Relaxed surfaces of MgMoN2 (P63/mmc)

Miller indices refer to the conventional cell with roughly a = 2.9 Å, c = 10.5 Å. A slab's termination, or an adsorbate's site, needn't be the most stable one. Unless it was free, the lattice is the bulk crystal's, which may come from another functional.

A (0001) slab (4 Mg, 4 Mo and 8 N atoms), relaxed in r2SCAN+rVV10:
16
Lattice="2.9042 0 0 0 5.0302 0 0 0 25.0856" pbc="T T F"
Mg 0 0.034 7.507
N 1.452 4.223 8.637
N 0 1.648 8.715
Mo 1.452 0.852 9.947
Mo 0 3.336 9.874
N 0 1.695 11.223
N 1.452 4.174 11.184
Mg 0 5.019 12.533
Mg 1.452 2.526 12.552
N 1.452 0.82 13.862
N 0 3.371 13.902
Mo 0 1.663 15.139
Mo 1.452 4.209 15.212
N 1.452 0.867 16.371
N 0 3.322 16.448
Mg 1.452 2.481 17.578

A (0001) slab (2 Mg, 2 Mo and 4 N atoms), relaxed in r2SCAN+rVV10 with the first 4 atoms held:
8
Lattice="2.9042 0 0 -1.4521 2.5151 0 0 0 23.7484" pbc="T T F"
N 1.452 0.838 9.868
Mg 0 0 11.206
N 0 1.677 12.543
Mo 1.452 0.838 13.832
N 1.452 0.838 7.445
Mo 0 1.677 8.521
N 0 1.677 15.136
Mg 0 0 16.46

A (10-10) slab (10 Mg, 10 Mo and 20 N atoms), relaxed in r2SCAN+rVV10:
40
Lattice="2.9042 0 0 0 10.5056 0 0 0 27.9938" pbc="T T F"
Mo 1.452 7.879 7.45
N 0 6.597 8.153
N 0 9.161 8.153
Mg 1.452 0.038 8.972
Mg 1.452 5.215 8.972
N 0 1.313 9.804
N 0 3.939 9.804
Mo 0 7.879 9.856
Mo 1.452 2.626 10.558
N 1.452 6.609 10.677
N 1.452 9.149 10.677
Mg 0 0.016 11.477
Mg 0 5.237 11.477
N 1.452 1.354 12.29
N 1.452 3.899 12.29
Mo 1.452 7.879 12.355
Mo 0 2.626 13.124
N 0 6.59 13.182
N 0 9.168 13.182
Mg 1.452 0 13.997
Mg 1.452 5.253 13.997
N 0 1.338 14.812
N 0 3.915 14.812
Mo 0 7.879 14.87
Mo 1.452 2.626 15.639
N 1.452 6.606 15.703
N 1.452 9.152 15.703
Mg 0 5.269 16.516
Mg 0 10.489 16.516
N 1.452 1.356 17.317
N 1.452 3.897 17.317
Mo 1.452 7.879 17.435
Mo 0 2.626 18.138
N 0 6.566 18.19
N 0 9.192 18.19
Mg 1.452 5.291 19.022
Mg 1.452 10.468 19.022
N 0 1.345 19.841
N 0 3.908 19.841
Mo 1.452 2.626 20.544

A (10-13) slab (24 Mg, 24 Mo and 48 N atoms), relaxed in r2SCAN+rVV10:
96
Lattice="5.8083 0 0 1.4521 12.9344 0 0 0 26.8368" pbc="T T F"
Mg 5.804 0.015 7.401
N 4.337 10.499 7.826
N 1.432 10.779 7.891
N 2.906 4.176 8.09
N 5.809 4.178 8.167
Mg 4.356 5.847 8.22
Mg 1.468 5.857 8.212
Mo 1.43 2.717 8.286
Mo 4.376 2.718 8.287
N 5.842 7.409 8.328
N 2.89 7.485 8.348
Mo 4.419 8.923 8.595
Mo 1.41 9.043 8.579
N 1.438 0.664 8.728
N 4.365 0.669 8.728
Mg 2.956 11.48 9.192
Mg 5.74 11.508 9.202
N 2.89 9.421 9.989
N 5.817 9.418 10.018
Mo 2.901 1.155 10.154
Mo 5.807 1.167 10.189
N 1.453 2.724 10.263
N 4.354 2.725 10.264
Mg 2.906 4.322 10.338
Mg 5.81 4.33 10.352
N 1.461 5.852 10.436
N 4.353 5.855 10.431
Mo 2.9 7.377 10.537
Mo 5.819 7.36 10.549
N 1.449 12.087 10.773
N 4.353 12.068 10.754
Mg 1.456 10.043 11.394
Mg 4.347 10.027 11.398
N 1.457 7.92 11.975
N 4.356 7.922 11.97
Mo 2.902 12.63 12.213
Mo 5.806 12.63 12.213
N 2.903 1.224 12.282
N 5.806 1.228 12.303
Mg 1.454 2.8 12.403
Mg 4.355 2.802 12.408
N 2.907 4.37 12.498
N 5.809 4.37 12.498
Mo 1.456 5.901 12.568
Mo 4.356 5.903 12.564
N 2.903 10.612 12.846
N 5.806 10.612 12.843
Mg 2.904 8.532 13.421
Mg 5.809 8.534 13.416
N 2.907 6.454 13.994
N 5.81 6.454 13.991
Mo 1.448 11.165 14.269
Mo 4.356 11.162 14.273
N 2.903 12.695 14.339
N 5.806 12.696 14.339
Mg 2.905 1.329 14.429
Mg 5.807 1.331 14.434
N 1.454 2.904 14.534
N 4.357 2.907 14.555
Mo 2.906 4.435 14.624
Mo 5.81 4.435 14.624
N 1.447 9.146 14.862
N 4.356 9.144 14.867
Mg 1.448 7.022 15.443
Mg 4.365 7.039 15.438
N 1.455 4.979 16.064
N 4.36 4.998 16.083
Mo 2.894 9.706 16.288
Mo 5.812 9.689 16.299
N 1.443 11.213 16.401
N 4.359 11.211 16.406
Mg 2.903 12.736 16.484
Mg 5.806 12.744 16.499
N 2.906 1.407 16.573
N 5.808 1.407 16.574
Mo 1.454 2.964 16.648
Mo 4.359 2.977 16.682
N 2.895 7.648 16.819
N 5.823 7.644 16.848
Mg 2.972 5.558 17.635
Mg 5.757 5.585 17.645
N 2.896 3.463 18.109
N 5.822 3.467 18.109
Mo 4.294 8.143 18.242
Mo 1.494 8.023 18.258
N 5.822 9.58 18.489
N 2.87 9.657 18.509
Mo 2.884 1.413 18.55
Mo 5.83 1.414 18.551
Mg 1.436 11.208 18.625
Mg 4.356 11.218 18.617
N 2.903 12.888 18.67
N 5.807 12.89 18.747
N 1.472 6.287 18.945
N 4.376 6.566 19.011
Mg 1.457 4.116 19.436

A (10-14) slab (12 Mg, 12 Mo and 24 N atoms), relaxed in r2SCAN+rVV10:
48
Lattice="2.9042 0 0 0 14.5457 0 0 0 24.8736" pbc="T T F"
Mo 0 0.748 7.48
N 1.452 2.224 7.487
N 0 13.255 7.628
Mg 0 3.921 7.799
Mg 0 11.123 7.95
N 1.452 5.514 8.137
N 0 8.839 8.15
Mo 0 7.032 8.6
Mo 1.452 13.542 9.118
N 0 0.534 9.439
N 1.452 11.437 9.401
Mg 1.452 2.117 9.697
Mg 1.452 9.317 9.674
N 0 3.624 9.983
N 1.452 7.223 10.075
Mo 1.452 5.119 10.295
Mo 0 11.787 10.93
N 1.452 13.293 11.223
N 0 9.713 11.255
Mg 0 0.314 11.535
Mg 0 7.602 11.568
N 1.452 1.871 11.84
N 0 5.456 11.793
Mo 0 3.379 12.116
Mo 1.452 10.057 12.757
N 0 11.565 13.034
N 1.452 7.98 13.08
Mg 1.452 5.834 13.306
Mg 1.452 13.121 13.338
N 1.452 3.723 13.618
N 0 0.142 13.65
Mo 1.452 1.649 13.943
Mo 0 8.316 14.578
N 0 6.213 14.799
N 1.452 9.812 14.891
Mg 0 4.118 15.199
Mg 0 11.319 15.176
N 1.452 12.902 15.434
N 0 1.998 15.472
Mo 0 14.44 15.756
Mo 1.452 6.404 16.274
N 1.452 4.597 16.724
N 0 7.921 16.736
Mg 1.452 2.313 16.923
Mg 1.452 9.514 17.075
N 1.452 0.181 17.246
N 0 11.211 17.387
Mo 1.452 12.687 17.393
